Relaxed structures: P-3m1 MgCl2(0001) on Fm-3m Cs2TeCl6(111)

4 cells of MgCl2(0001) on 1 of Cs2TeCl6(111), with [2-1-10] along [10-1]; the film is strained by +1.6% and +1.6% in the plane and −0.8% along its normal. The learned potential PET-MAD placed the film on the substrate, for up to three pairs of terminations. DFT then relaxed up to 6 Å on each side of the interface, with the rest of the substrate held and the rest of the film rigid, and the same atoms of each slab alone.

The interface (56 Cl, 8 Cs, 16 Mg and 4 Te atoms), relaxed in r2SCAN+rVV10:
84
Lattice="7.3418 0 0 -3.6709 6.3582 0 0 0 57.6" pbc="T T F"
Cl 1.823 1.06 6.742
Cl 5.518 1.053 6.746
Cl 3.67 4.254 6.735
Cs 0.005 4.24 6.815
Te 0.003 0.001 8.178
Cl 0.001 2.074 9.686
Cl -1.871 5.323 9.687
Cl 1.874 5.322 9.686
Cs 3.676 2.125 9.756
Cs 0 0 12.74
Cl 3.671 0.037 12.767
Cl 1.868 3.161 12.767
Cl 5.474 3.161 12.767
Te 3.671 2.119 14.239
Cl 1.868 1.078 15.711
Cl 5.474 1.078 15.711
Cs 0 4.239 15.738
Cl 3.671 4.202 15.711
Cs 3.671 2.119 18.735
Cl 0 2.157 18.761
Cl -1.803 5.28 18.761
Cl 1.803 5.28 18.761
Te 0 4.239 20.233
Cs 0 0 21.732
Cl -1.803 3.198 21.706
Cl 1.803 3.198 21.706
Cl 0 6.321 21.706
Cs 0.017 4.233 24.719
Cl 1.813 1.032 24.77
Cl 5.561 1.032 24.772
Cl 3.687 4.278 24.77
Te -3.653 6.353 26.274
Cs 3.691 2.115 27.612
Cl 0.019 2.102 27.707
Cl -1.826 5.297 27.704
Cl 1.863 5.297 27.707
Cl 3.699 0.004 30.805
Cl -1.817 3.166 30.805
Cl 1.874 3.165 30.806
Cl -3.643 6.35 30.83
Mg 0.028 4.231 32.142
Mg 1.857 1.048 32.167
Mg 5.541 1.048 32.166
Mg 3.7 4.239 32.168
Cl 0.028 2.124 33.513
Cl 3.699 2.111 33.514
Cl -1.796 5.284 33.515
Cl 1.853 5.285 33.513
Cl -1.801 3.165 36.592
Cl 1.87 3.165 36.592
Cl -3.636 6.344 36.592
Cl 0.035 6.344 36.592
Mg 1.87 1.046 37.937
Mg 5.541 1.046 37.937
Mg 0.035 4.225 37.937
Mg 3.706 4.225 37.937
Cl 0.035 2.105 39.283
Cl 3.706 2.105 39.283
Cl -1.801 5.284 39.283
Cl 1.87 5.284 39.283
Cl -1.801 3.165 42.388
Cl 1.87 3.165 42.388
Cl -3.636 6.344 42.388
Cl 0.035 6.344 42.388
Mg 1.87 1.046 43.733
Mg 5.541 1.046 43.733
Mg 0.035 4.225 43.733
Mg 3.706 4.225 43.733
Cl 0.035 2.105 45.078
Cl 3.706 2.105 45.078
Cl -1.801 5.284 45.078
Cl 1.87 5.284 45.078
Cl -1.806 3.161 48.166
Cl 1.864 3.161 48.166
Cl -3.642 6.34 48.166
Cl 0.029 6.34 48.166
Mg 1.863 1.041 49.509
Mg 5.533 1.041 49.509
Mg 0.027 4.22 49.509
Mg 3.698 4.22 49.509
Cl 0.03 2.102 50.866
Cl 3.701 2.102 50.866
Cl -1.805 5.282 50.866
Cl 1.866 5.282 50.866

The strained slab of P-3m1 MgCl2(0001) alone (32 Cl and 16 Mg atoms), relaxed in r2SCAN+rVV10:
48
Lattice="7.3418 0 0 -3.6709 6.3582 0 0 0 33.6" pbc="T T F"
Cl -1.803 3.164 6.776
Cl 1.869 3.166 6.775
Cl -3.639 6.346 6.777
Cl 0.033 6.345 6.777
Mg 1.868 1.048 8.132
Mg 5.538 1.048 8.132
Mg 0.032 4.226 8.131
Mg 3.703 4.227 8.131
Cl 0.032 2.105 9.476
Cl 3.703 2.105 9.475
Cl -1.802 5.284 9.476
Cl 1.868 5.283 9.475
Cl -1.795 3.159 12.551
Cl 1.876 3.159 12.551
Cl -3.631 6.338 12.551
Cl 0.04 6.338 12.551
Mg 1.876 1.04 13.896
Mg 5.547 1.04 13.896
Mg 0.04 4.219 13.896
Mg 3.711 4.219 13.896
Cl 0.04 2.099 15.241
Cl 3.711 2.099 15.241
Cl -1.795 5.278 15.241
Cl 1.876 5.278 15.241
Cl -1.795 3.159 18.346
Cl 1.876 3.159 18.346
Cl -3.631 6.338 18.346
Cl 0.04 6.338 18.346
Mg 1.876 1.04 19.691
Mg 5.547 1.04 19.691
Mg 0.04 4.219 19.691
Mg 3.711 4.219 19.691
Cl 0.04 2.099 21.037
Cl 3.711 2.099 21.037
Cl -1.795 5.278 21.037
Cl 1.876 5.278 21.037
Cl -1.801 3.155 24.124
Cl 1.87 3.155 24.124
Cl -3.636 6.334 24.124
Cl 0.034 6.334 24.124
Mg 1.868 1.035 25.468
Mg 5.539 1.035 25.468
Mg 0.032 4.214 25.468
Mg 3.703 4.214 25.468
Cl 0.036 2.096 26.825
Cl 3.707 2.096 26.825
Cl -1.8 5.276 26.825
Cl 1.871 5.276 26.825
